Relaxed structures: Pm-3n V3Sn(100) on Fd-3m SrPd2(100)

5 cells of V3Sn(100) on 4 of SrPd2(100), with [02-1] along [011]; the film is strained by +0.5% and +0.5% in the plane and −0.3% along its normal. The learned potential PET-MAD placed the film on the substrate, for up to three pairs of terminations. DFT then relaxed up to 6 Å on each side of the interface, with the rest of the substrate held and the rest of the film rigid, and the same atoms of each slab alone.

The interface (48 Pd, 25 Sn, 24 Sr and 75 V atoms), relaxed in r2SCAN+rVV10:
172
Lattice="11.0782 0 0 0 11.0782 0 0 0 38.4" pbc="T T F"
Sr 5.537 0.005 7.686
Sr 11.076 0.005 7.686
Sr 5.537 5.544 7.686
Sr 11.076 5.544 7.686
Pd 1.424 2.771 8.781
Pd 4.11 2.77 8.784
Pd 6.963 2.771 8.781
Pd 9.649 2.77 8.784
Pd 1.424 8.31 8.781
Pd 4.11 8.309 8.784
Pd 6.963 8.31 8.781
Pd 9.649 8.309 8.784
Sr 2.768 0.003 9.828
Sr 8.307 0.003 9.828
Sr 2.768 5.542 9.828
Sr 8.307 5.542 9.828
Pd 0 1.378 10.67
Pd 5.54 1.378 10.67
Pd 0.002 4.167 10.668
Pd 5.541 4.167 10.668
Pd 0 6.917 10.67
Pd 5.54 6.917 10.67
Pd 0.002 9.707 10.668
Pd 5.541 9.707 10.668
Sr 2.769 2.772 11.713
Sr 8.308 2.772 11.713
Sr 2.769 8.312 11.713
Sr 8.308 8.312 11.713
Pd 1.384 0.002 12.654
Pd 4.156 0.003 12.655
Pd 6.923 0.002 12.654
Pd 9.695 0.003 12.655
Pd 1.384 5.541 12.654
Pd 4.156 5.542 12.655
Pd 6.923 5.541 12.654
Pd 9.695 5.542 12.655
Sr 0.003 2.785 13.643
Sr 5.562 2.77 13.562
Sr 5.525 8.3 13.637
Sr 0.009 8.317 13.657
Pd 2.739 1.395 14.588
Pd 8.275 1.39 14.594
Pd 2.744 4.182 14.619
Pd 8.284 4.194 14.585
Pd 2.777 6.944 14.625
Pd 8.328 6.933 14.581
Pd 8.299 9.704 14.627
Pd 2.805 9.722 14.659
Sr 11.06 0.012 15.558
Sr 0.022 5.542 15.588
Sr 5.482 5.533 15.603
Sr 5.56 11.038 15.586
Pd 4.302 2.739 16.297
Pd 9.621 2.789 16.471
Pd 6.893 8.235 16.489
Pd 1.387 8.331 16.543
Pd 6.963 2.863 16.565
Pd 9.66 8.329 16.631
Pd 1.46 2.795 16.695
Pd 4.097 8.299 16.715
Sr 8.311 5.729 17.534
Sr 2.748 0.11 17.662
Sr 2.7 5.645 17.715
Sr 8.329 10.925 17.74
Pd 10.848 1.383 18.409
Pd 5.759 1.353 18.503
Pd 10.72 4.201 18.467
Pd 5.839 9.443 18.55
Pd 0.094 9.769 18.473
Pd 0.129 6.891 18.566
Pd 3.56 2.839 18.711
Pd 5.369 6.757 18.781
V 7.758 2.812 18.942
V 5.803 4.213 19.199
V 3.497 8.816 19.45
V 9.332 8.262 19.529
V 1.266 2.849 19.642
Sn 7.479 6.523 20.607
Sn 9.774 2.074 20.743
Sn 0.924 8.597 20.68
Sn 5.271 10.938 20.654
V 0.987 0.388 20.777
Sn 3.212 4.338 20.84
V 9.812 4.922 20.75
V 0.872 5.764 20.809
V 7.546 9.304 20.813
V 3.034 1.462 20.94
V 5.384 2.636 20.879
V 3.127 7.04 20.914
V 9.8 10.312 20.854
V 7.62 3.811 21.009
V 5.268 8.185 20.954
V 7.548 1.041 21.897
V 9.698 7.629 21.881
V 3.065 9.799 21.874
V 0.917 3.199 21.955
V 5.376 5.42 21.965
V 6.959 7.632 23.139
V 0.275 9.788 23.142
V 4.741 0.976 23.159
V 10.25 0.955 23.219
V 9.173 3.174 23.208
V 2.503 5.414 23.241
V 8.018 5.427 23.17
Sn 10.808 5.405 23.244
V 1.414 7.601 23.216
V 5.815 9.836 23.183
Sn 8.593 9.842 23.243
Sn 1.938 0.916 23.28
V 3.612 3.121 23.259
Sn 6.39 3.174 23.294
Sn 4.183 7.596 23.3
V 7.507 0.964 24.427
V 5.298 5.374 24.448
V 9.718 7.625 24.442
V 0.86 3.167 24.466
V 3.094 9.805 24.457
V 0.82 0.464 25.671
V 3.051 1.577 25.674
Sn 9.69 2.127 25.674
V 5.251 2.679 25.671
V 7.482 3.793 25.674
Sn 3.043 4.343 25.674
V 9.683 4.895 25.671
V 0.835 6.009 25.674
Sn 7.474 6.558 25.674
V 3.036 7.11 25.671
V 5.266 8.224 25.674
Sn 0.827 8.774 25.674
V 7.467 9.326 25.671
V 9.698 10.44 25.674
Sn 5.259 10.989 25.674
V 7.523 0.924 26.903
V 0.876 3.14 26.903
V 5.307 5.355 26.903
V 9.738 7.571 26.903
V 3.091 9.787 26.903
Sn 1.978 0.922 28.032
Sn 6.41 3.137 28.032
Sn 10.841 5.353 28.032
Sn 4.194 7.568 28.032
Sn 8.625 9.784 28.032
V 10.289 0.915 28.093
V 3.642 3.131 28.093
V 8.074 5.346 28.093
V 1.427 7.562 28.093
V 5.858 9.778 28.093
V 4.745 0.925 28.279
V 9.176 3.141 28.279
V 2.529 5.356 28.279
V 6.96 7.572 28.279
V 0.313 9.788 28.279
V 7.522 0.908 29.408
V 0.875 3.124 29.408
V 5.306 5.34 29.408
V 9.738 7.555 29.408
V 3.091 9.771 29.408
V 0.99 0.164 30.359
V 3.174 1.256 30.362
V 5.422 2.379 30.359
V 7.605 3.471 30.362
V 9.853 4.595 30.359
V 0.958 5.687 30.362
V 3.206 6.811 30.359
V 5.389 7.902 30.362
V 7.637 9.026 30.359
V 9.821 10.118 30.362
Sn 9.834 1.821 30.785
Sn 3.187 4.037 30.785
Sn 7.618 6.253 30.785
Sn 0.972 8.469 30.785
Sn 5.403 10.684 30.785

The strained slab of Pm-3n V3Sn(100) alone (25 Sn and 75 V atoms), relaxed in r2SCAN+rVV10:
100
Lattice="11.0782 0 0 0 11.0782 0 0 0 25.6" pbc="T T F"
V 7.961 0.058 7.202
V 1.351 2.19 7.205
V 9.24 8.595 7.198
V 2.628 10.732 7.204
V 5.275 5.429 7.29
Sn 5.296 10.926 7.995
Sn 9.731 2.116 8.071
Sn 2.99 4.271 8.056
Sn 7.602 6.505 8.056
Sn 0.864 8.666 8.069
V 5.456 2.759 8.358
V 7.419 3.746 8.441
V 9.965 4.957 8.396
V 0.626 5.833 8.399
V 3.159 7.014 8.447
V 5.152 8.016 8.364
V 0.875 0.395 8.556
V 3.214 1.558 8.556
V 7.386 9.231 8.557
V 9.718 10.387 8.552
V 7.47 1.014 9.389
V 5.293 5.394 9.444
V 3.12 9.775 9.387
V 0.9 3.148 9.484
V 9.698 7.63 9.474
V 4.774 0.944 10.704
V 10.28 1.017 10.736
V 3.607 3.193 10.724
V 9.181 3.183 10.721
V 2.528 5.401 10.694
V 8.055 5.406 10.718
V 1.393 7.621 10.742
V 6.967 7.604 10.697
V 0.305 9.784 10.721
V 5.818 9.86 10.729
Sn 6.397 3.185 10.847
Sn 4.194 7.598 10.844
Sn 2.01 0.924 10.871
Sn 10.836 5.386 10.881
Sn 8.591 9.848 10.872
V 7.513 0.971 12.003
V 0.864 3.108 11.999
V 9.733 7.647 12.011
V 3.082 9.793 12.012
V 5.299 5.382 12.053
V 0.823 0.469 13.229
V 3.053 1.582 13.232
Sn 9.692 2.132 13.232
V 5.254 2.684 13.229
V 7.484 3.798 13.232
Sn 3.045 4.348 13.232
V 9.685 4.9 13.229
V 0.838 6.014 13.232
Sn 7.477 6.563 13.232
V 3.038 7.116 13.229
V 5.269 8.229 13.232
Sn 0.83 8.779 13.232
V 7.469 9.331 13.229
V 9.7 10.445 13.232
Sn 5.261 10.995 13.232
V 7.525 0.929 14.461
V 0.878 3.145 14.461
V 5.309 5.361 14.461
V 9.741 7.576 14.461
V 3.094 9.792 14.461
Sn 1.981 0.927 15.59
Sn 6.412 3.142 15.59
Sn 10.843 5.358 15.59
Sn 4.196 7.574 15.59
Sn 8.628 9.789 15.59
V 10.292 0.92 15.651
V 3.645 3.136 15.651
V 8.076 5.352 15.651
V 1.429 7.567 15.651
V 5.86 9.783 15.651
V 4.747 0.93 15.837
V 9.178 3.146 15.837
V 2.531 5.361 15.837
V 6.963 7.577 15.837
V 0.316 9.793 15.837
V 7.524 0.914 16.966
V 0.877 3.129 16.966
V 5.309 5.345 16.966
V 9.74 7.56 16.966
V 3.093 9.776 16.966
V 0.993 0.169 17.917
V 3.176 1.261 17.92
V 5.424 2.384 17.917
V 7.607 3.476 17.92
V 9.855 4.6 17.917
V 0.961 5.692 17.92
V 3.208 6.816 17.917
V 5.392 7.908 17.92
V 7.64 9.031 17.917
V 9.823 10.123 17.92
Sn 9.836 1.827 18.343
Sn 3.19 4.042 18.343
Sn 7.621 6.258 18.343
Sn 0.974 8.474 18.343
Sn 5.405 10.689 18.343

The interface (48 Pd, 25 Sn, 24 Sr and 75 V atoms), relaxed in r2SCAN+rVV10:
172
Lattice="11.0782 0 0 0 11.0782 0 0 0 38.4" pbc="T T F"
Sr 5.537 0.005 7.427
Sr 11.076 0.005 7.427
Sr 5.537 5.544 7.427
Sr 11.076 5.544 7.427
Pd 1.424 2.771 8.522
Pd 4.11 2.77 8.525
Pd 6.963 2.771 8.522
Pd 9.649 2.77 8.525
Pd 1.424 8.31 8.522
Pd 4.11 8.309 8.525
Pd 6.963 8.31 8.522
Pd 9.649 8.309 8.525
Sr 2.768 0.003 9.569
Sr 8.307 0.003 9.569
Sr 2.768 5.542 9.569
Sr 8.307 5.542 9.569
Pd 0 1.378 10.411
Pd 5.54 1.378 10.411
Pd 0.002 4.167 10.409
Pd 5.541 4.167 10.409
Pd 0 6.917 10.411
Pd 5.54 6.917 10.411
Pd 0.002 9.707 10.409
Pd 5.541 9.707 10.409
Sr 2.769 2.772 11.453
Sr 8.308 2.772 11.453
Sr 2.769 8.312 11.453
Sr 8.308 8.312 11.453
Pd 1.384 0.002 12.395
Pd 4.156 0.003 12.396
Pd 6.923 0.002 12.395
Pd 9.695 0.003 12.396
Pd 1.384 5.541 12.395
Pd 4.156 5.542 12.396
Pd 6.923 5.541 12.395
Pd 9.695 5.542 12.396
Sr 0.01 2.79 13.405
Sr 5.547 2.777 13.377
Sr 5.533 8.297 13.382
Sr 11.071 8.293 13.404
Pd 2.766 1.356 14.302
Pd 8.327 1.401 14.311
Pd 2.759 9.675 14.317
Pd 8.31 9.721 14.309
Pd 2.803 4.16 14.352
Pd 8.305 4.166 14.388
Pd 2.776 6.909 14.389
Pd 8.278 6.923 14.351
Sr 5.557 5.538 15.338
Sr 0.011 11.071 15.318
Sr 5.551 11.067 15.288
Sr 11.062 5.548 15.384
Pd 4.138 2.644 16.223
Pd 1.447 2.754 16.243
Pd 9.639 8.327 16.246
Pd 6.949 8.411 16.25
Pd 6.918 2.682 16.279
Pd 9.768 2.718 16.276
Pd 1.328 8.344 16.288
Pd 4.162 8.379 16.29
Sr 8.413 0.112 17.264
Sr 2.707 10.967 17.263
Sr 2.838 5.875 17.62
Sr 8.235 5.09 17.682
Pd 5.281 3.958 18.137
Pd 5.739 7.069 18.129
Pd 0.224 4.157 18.18
Pd 10.831 6.94 18.204
Pd 5.6 1.328 18.369
Pd 0.212 1.415 18.424
Pd 10.922 9.627 18.447
Pd 5.533 9.712 18.404
Sn 3.397 1.095 20.145
Sn 9.87 3.158 20.134
Sn 1.363 7.749 20.119
Sn 7.884 9.82 20.108
Sn 5.67 5.488 20.2
V 10.06 0.393 20.335
V 3.558 9.396 20.326
V 1.204 10.53 20.323
V 7.708 1.487 20.369
V 5.625 2.754 20.404
V 3.448 3.826 20.391
V 1.113 4.9 20.384
V 10.125 5.982 20.371
V 7.903 7.119 20.397
V 5.659 8.21 20.407
V 5.642 11.001 21.334
V 1.136 2.162 21.365
V 3.436 6.566 21.427
V 10.141 8.772 21.367
V 7.844 4.385 21.451
V 3.965 2.16 22.643
V 10.62 4.308 22.597
V 5.069 4.357 22.649
V 0.686 6.622 22.613
V 1.758 8.802 22.647
V 7.323 8.769 22.635
V 2.899 11.011 22.622
V 8.385 11.014 22.595
V 9.523 2.122 22.672
Sn 2.3 4.363 22.733
V 6.226 6.596 22.661
Sn 9.003 6.57 22.744
Sn 4.534 8.792 22.744
Sn 0.106 11.007 22.727
Sn 6.744 2.151 22.752
V 1.204 2.143 23.883
V 7.865 4.368 23.914
V 3.421 6.57 23.904
V 10.088 8.796 23.884
V 5.64 11.008 23.892
V 10.069 0.493 25.13
Sn 3.43 1.043 25.13
V 7.869 1.593 25.133
V 5.637 2.709 25.13
Sn 10.077 3.258 25.13
V 3.438 3.809 25.133
V 1.206 4.924 25.13
Sn 5.646 5.474 25.13
V 10.084 6.024 25.133
V 7.853 7.14 25.13
Sn 1.214 7.69 25.13
V 5.653 8.24 25.133
V 3.422 9.356 25.13
Sn 7.862 9.905 25.13
V 1.222 10.456 25.133
V 1.213 2.147 26.335
V 7.86 4.363 26.335
V 3.429 6.579 26.335
V 10.076 8.794 26.335
V 5.644 11.01 26.335
Sn 6.754 2.148 27.526
Sn 2.322 4.364 27.526
Sn 8.969 6.579 27.526
Sn 4.538 8.795 27.526
Sn 0.107 11.01 27.526
V 9.524 2.148 27.576
V 3.987 2.15 27.579
V 5.092 4.363 27.576
V 10.634 4.366 27.579
V 0.661 6.579 27.576
V 6.203 6.582 27.579
V 1.772 8.797 27.579
V 7.308 8.794 27.576
V 2.877 11.01 27.576
V 8.418 11.013 27.579
V 1.214 2.15 28.888
V 7.861 4.366 28.888
V 3.43 6.581 28.888
V 10.077 8.797 28.888
V 5.645 11.013 28.888
V 10.226 0.408 29.995
V 7.701 1.672 30.005
V 5.795 2.623 29.995
V 3.27 3.888 30.005
V 1.363 4.839 29.995
V 9.917 6.103 30.005
V 8.01 7.055 29.995
V 5.485 8.319 30.005
V 3.579 9.27 29.995
V 1.054 10.535 30.005
Sn 3.428 1.039 30.151
Sn 10.075 3.254 30.151
Sn 5.644 5.47 30.151
Sn 1.212 7.686 30.151
Sn 7.859 9.901 30.151
V 1.211 2.139 31.055
V 7.858 4.355 31.055
V 3.427 6.571 31.055
V 10.074 8.786 31.055
V 5.643 11.002 31.055

The strained slab of Pm-3n V3Sn(100) alone (25 Sn and 75 V atoms), relaxed in r2SCAN+rVV10:
100
Lattice="11.0782 0 0 0 11.0782 0 0 0 25.6" pbc="T T F"
Sn 3.44 1.026 7.203
Sn 10.084 3.246 7.202
Sn 5.656 5.462 7.205
Sn 1.221 7.667 7.205
Sn 7.872 9.889 7.202
V 9.897 0.565 7.758
V 8.059 1.492 7.758
V 5.472 2.776 7.753
V 3.637 3.702 7.763
V 1.036 4.989 7.761
V 10.262 5.928 7.756
V 7.681 7.213 7.761
V 5.838 8.145 7.756
V 3.244 9.425 7.759
V 1.414 10.351 7.757
V 1.223 2.136 8.665
V 7.87 4.353 8.665
V 3.44 6.568 8.667
V 10.085 8.779 8.665
V 5.657 10.999 8.666
V 3.971 2.112 9.875
V 9.559 2.159 9.875
V 10.621 4.334 9.875
V 5.127 4.375 9.878
V 6.185 6.548 9.877
V 0.688 6.584 9.879
V 1.752 8.755 9.875
V 7.336 8.803 9.875
V 2.909 11.023 9.877
V 8.399 10.976 9.874
Sn 6.764 2.137 10.017
Sn 2.334 4.351 10.017
Sn 8.976 6.566 10.019
Sn 4.545 8.784 10.017
Sn 0.116 10.996 10.016
V 1.222 2.135 11.153
V 7.868 4.352 11.158
V 3.438 6.568 11.156
V 10.085 8.782 11.157
V 5.654 11 11.155
V 10.077 0.48 12.403
Sn 3.439 1.03 12.403
V 7.877 1.58 12.406
V 5.646 2.696 12.403
Sn 10.086 3.246 12.403
V 3.446 3.796 12.406
V 1.214 4.912 12.403
Sn 5.654 5.461 12.403
V 10.093 6.011 12.406
V 7.862 7.127 12.403
Sn 1.223 7.677 12.403
V 5.662 8.227 12.406
V 3.43 9.343 12.403
Sn 7.87 9.892 12.403
V 1.23 10.443 12.406
V 1.222 2.135 13.608
V 7.869 4.35 13.608
V 3.437 6.566 13.608
V 10.084 8.781 13.608
V 5.653 10.997 13.608
Sn 6.762 2.135 14.799
V 9.532 2.135 14.849
Sn 2.331 4.351 14.799
V 5.101 4.35 14.849
V 0.669 6.566 14.849
Sn 8.978 6.566 14.799
Sn 4.546 8.782 14.799
V 7.316 8.782 14.849
Sn 0.115 10.998 14.799
V 2.885 10.997 14.849
V 3.996 2.138 14.852
V 10.643 4.353 14.852
V 6.211 6.569 14.852
V 1.78 8.785 14.852
V 8.427 11 14.852
V 1.222 2.137 16.161
V 7.87 4.353 16.161
V 3.438 6.569 16.161
V 10.085 8.784 16.161
V 5.654 11 16.161
V 10.234 0.395 17.268
V 7.71 1.659 17.278
V 5.803 2.611 17.268
V 3.278 3.875 17.278
V 1.372 4.826 17.268
V 9.925 6.09 17.278
V 8.019 7.042 17.268
V 5.494 8.306 17.278
V 3.587 9.258 17.268
V 1.063 10.522 17.278
Sn 3.437 1.026 17.424
Sn 10.084 3.241 17.424
Sn 5.652 5.457 17.424
Sn 1.221 7.673 17.424
Sn 7.868 9.888 17.424
V 1.22 2.127 18.328
V 7.867 4.342 18.328
V 3.435 6.558 18.328
V 10.082 8.774 18.328
V 5.651 10.989 18.328

The interface (48 Pd, 25 Sn, 24 Sr and 75 V atoms), relaxed in r2SCAN+rVV10:
172
Lattice="11.0782 0 0 0 11.0782 0 0 0 38.4" pbc="T T F"
Pd 1.433 2.768 7.57
Pd 6.972 2.768 7.57
Pd 1.433 8.307 7.57
Pd 6.972 8.307 7.57
Sr 2.761 0 7.953
Sr 8.3 0 7.953
Sr 2.761 5.539 7.953
Sr 8.3 5.539 7.953
Pd 5.51 1.389 9.301
Pd 11.049 1.389 9.301
Pd 5.514 4.15 9.303
Pd 11.053 4.15 9.303
Pd 5.51 6.928 9.301
Pd 11.049 6.928 9.301
Pd 5.514 9.69 9.303
Pd 11.053 9.69 9.303
Sr 2.806 2.771 10.195
Sr 8.345 2.771 10.195
Sr 2.806 8.31 10.195
Sr 8.345 8.31 10.195
Pd 1.385 0.001 11.182
Pd 4.124 0.001 11.16
Pd 6.924 0.001 11.182
Pd 9.663 0.001 11.16
Pd 1.385 5.54 11.182
Pd 4.124 5.54 11.16
Pd 6.924 5.54 11.182
Pd 9.663 5.54 11.16
Sr 0.012 2.77 12.143
Sr 5.551 2.77 12.143
Sr 0.012 8.309 12.143
Sr 5.551 8.309 12.143
Pd 2.77 1.385 13.125
Pd 8.309 1.385 13.125
Pd 2.77 4.154 13.125
Pd 8.309 4.154 13.125
Pd 2.77 6.924 13.125
Pd 8.309 6.924 13.125
Pd 2.77 9.694 13.125
Pd 8.309 9.694 13.125
Sr 5.585 0.016 14.106
Sr 5.54 5.536 14.063
Sr 11.062 5.541 14.086
Sr 0.034 11.069 14.083
Pd 4.107 8.34 15.036
Pd 1.432 2.737 15.069
Pd 4.216 2.73 15.076
Pd 6.972 2.826 15.136
Pd 9.731 2.8 15.088
Pd 1.332 8.283 15.068
Pd 6.891 8.332 15.083
Pd 9.652 8.311 15.117
Sr 8.42 0.081 15.995
Sr 2.774 5.426 15.985
Sr 2.84 10.959 15.971
Sr 8.295 5.594 16.052
Pd 5.358 6.935 16.882
Pd 0.087 1.403 17.05
Pd 0.114 4.17 17.001
Pd 5.688 1.372 17.096
Pd 5.504 4.121 17.131
Pd 10.998 6.903 17.086
Pd 0.001 9.728 17.06
Pd 5.477 9.681 17.109
Sr 2.953 2.476 17.939
Sr 2.543 8.132 17.953
Sr 8.216 8.443 18.011
Sr 8.586 2.913 18.098
Pd 7.29 0.005 18.837
Pd 6.582 5.965 18.878
Pd 1.803 10.867 18.902
Pd 1.458 5.311 19.043
V 3.953 5.152 19.542
V 10.895 1.176 19.572
V 6.024 3.546 19.612
V 10.428 6.926 19.603
V 4.821 10.15 19.583
Sn 10.603 9.625 20.595
Sn 8.407 5.272 20.706
Sn 1.668 3.075 20.805
Sn 4.053 7.633 20.816
V 3.384 0.762 20.946
V 8.954 0.799 20.926
Sn 6.108 1.066 20.918
V 6.819 7.648 20.997
V 2.372 9.733 21.04
V 10.038 3.023 21.057
V 4.38 3.179 21.119
V 0.012 5.304 21.134
V 1.206 7.473 21.067
V 7.735 9.736 21.078
V 5.654 5.445 21.248
V 0.539 0.795 22.001
V 2.895 5.372 21.983
V 9.474 7.512 22.033
V 7.239 3.174 22.102
V 5.1 9.832 22.057
V 2.795 2.562 23.341
V 0.584 3.59 23.334
V 9.488 4.751 23.31
V 7.285 5.824 23.313
V 5.043 6.966 23.34
V 2.838 8.082 23.34
V 0.605 9.176 23.264
V 9.52 10.258 23.265
V 7.235 0.301 23.351
V 5.01 1.431 23.402
Sn 9.424 1.949 23.406
Sn 2.804 10.868 23.418
Sn 5.027 4.197 23.482
Sn 0.627 6.41 23.454
Sn 7.258 8.617 23.451
V 0.571 0.896 24.582
V 7.238 3.084 24.603
V 2.817 5.296 24.614
V 9.474 7.514 24.599
V 5.015 9.753 24.617
Sn 6.198 0.844 25.829
V 8.966 0.836 25.826
V 3.432 0.852 25.829
Sn 1.766 3.059 25.829
V 4.534 3.052 25.826
V 10.079 3.067 25.829
V 0.103 5.268 25.826
V 5.648 5.283 25.829
Sn 8.413 5.275 25.829
V 1.217 7.498 25.829
Sn 3.982 7.49 25.829
V 6.75 7.483 25.826
V 2.319 9.699 25.826
V 7.864 9.714 25.829
Sn 10.629 9.706 25.829
V 0.564 0.892 27.058
V 7.211 3.108 27.058
V 2.779 5.323 27.058
V 9.426 7.539 27.058
V 4.995 9.755 27.058
V 4.986 1.443 28.248
Sn 9.424 1.995 28.187
V 0.555 3.659 28.248
Sn 4.992 4.21 28.187
V 7.202 5.874 28.248
Sn 0.561 6.426 28.187
V 2.77 8.09 28.248
Sn 7.208 8.641 28.187
V 9.417 10.306 28.248
Sn 2.777 10.857 28.187
V 7.212 0.33 28.434
V 2.78 2.545 28.434
V 9.427 4.761 28.434
V 4.996 6.976 28.434
V 0.565 9.192 28.434
V 0.548 0.891 29.563
V 7.195 3.107 29.563
V 2.764 5.322 29.563
V 9.41 7.538 29.563
V 4.979 9.754 29.563
V 3.111 0.974 30.517
V 8.666 1.007 30.514
V 4.234 3.222 30.514
V 9.758 3.19 30.517
V 5.326 5.406 30.517
V 10.881 5.438 30.514
V 0.895 7.621 30.517
V 6.45 7.654 30.514
V 7.542 9.837 30.517
V 2.019 9.869 30.514
Sn 5.892 0.988 30.94
Sn 1.461 3.203 30.94
Sn 8.108 5.419 30.94
Sn 3.677 7.635 30.94
Sn 10.324 9.85 30.94
